Relaxed structures: P63mc ZnO(11-20) on I41/amd TiO2(112)

1 cell of ZnO(11-20) on 1 of TiO2(112), with [0001] along [1-10]; the film is strained by +2.9% and −2.5% in the plane and +0.0% along its normal. The learned potential PET-MAD placed the film on the substrate, for up to three pairs of terminations. DFT then relaxed up to 6 Å on each side of the interface, with the rest of the substrate held and the rest of the film rigid, and the same atoms of each slab alone.

The strained slab of P63mc ZnO(11-20) alone (28 O and 28 Zn atoms), relaxed in r2SCAN+rVV10:
56
Lattice="5.3533 0 0 0 5.4594 0 0 0 34.56" pbc="T T F"
O 3.494 0.132 6.796
O 0.817 2.05 6.792
Zn 5.312 0.403 7.034
Zn 2.634 1.775 7.031
Zn 0.109 2.947 8.359
O 3.489 2.862 8.405
Zn 2.785 4.686 8.357
O 0.813 4.772 8.404
O 3.476 0.144 10.005
Zn 0.1 0.185 10.039
O 0.798 2.028 10.004
Zn 2.776 1.985 10.037
Zn 0.108 2.898 11.624
O 3.483 2.888 11.63
O 0.807 4.74 11.63
Zn 2.785 4.729 11.622
Zn 0.105 0.165 13.236
O 3.479 0.158 13.236
O 0.8 2.008 13.237
Zn 2.781 2.002 13.236
Zn 0.105 2.894 14.853
O 3.479 2.888 14.852
O 0.8 4.738 14.853
Zn 2.781 4.732 14.853
Zn 0.105 0.165 16.469
O 3.479 0.158 16.469
O 0.8 2.008 16.47
Zn 2.781 2.002 16.469
Zn 0.105 2.894 18.086
O 3.479 2.888 18.085
O 0.8 4.738 18.086
Zn 2.781 4.732 18.085
Zn 0.105 0.165 19.702
O 3.479 0.158 19.701
O 0.8 2.008 19.702
Zn 2.781 2.002 19.702
Zn 0.105 2.894 21.318
O 3.479 2.888 21.318
O 0.8 4.738 21.319
Zn 2.781 4.732 21.318
Zn 0.105 0.165 22.935
O 3.479 0.158 22.934
O 0.8 2.008 22.935
Zn 2.781 2.002 22.934
Zn 0.093 2.913 24.523
Zn 2.77 4.715 24.524
O 3.469 2.874 24.555
O 0.792 4.755 24.557
O 3.482 0.132 26.157
Zn 0.102 0.217 26.201
O 0.806 2.042 26.157
Zn 2.779 1.956 26.203
Zn 5.305 3.131 27.528
Zn 2.626 4.504 27.531
O 3.487 2.861 27.766
O 0.809 4.778 27.768
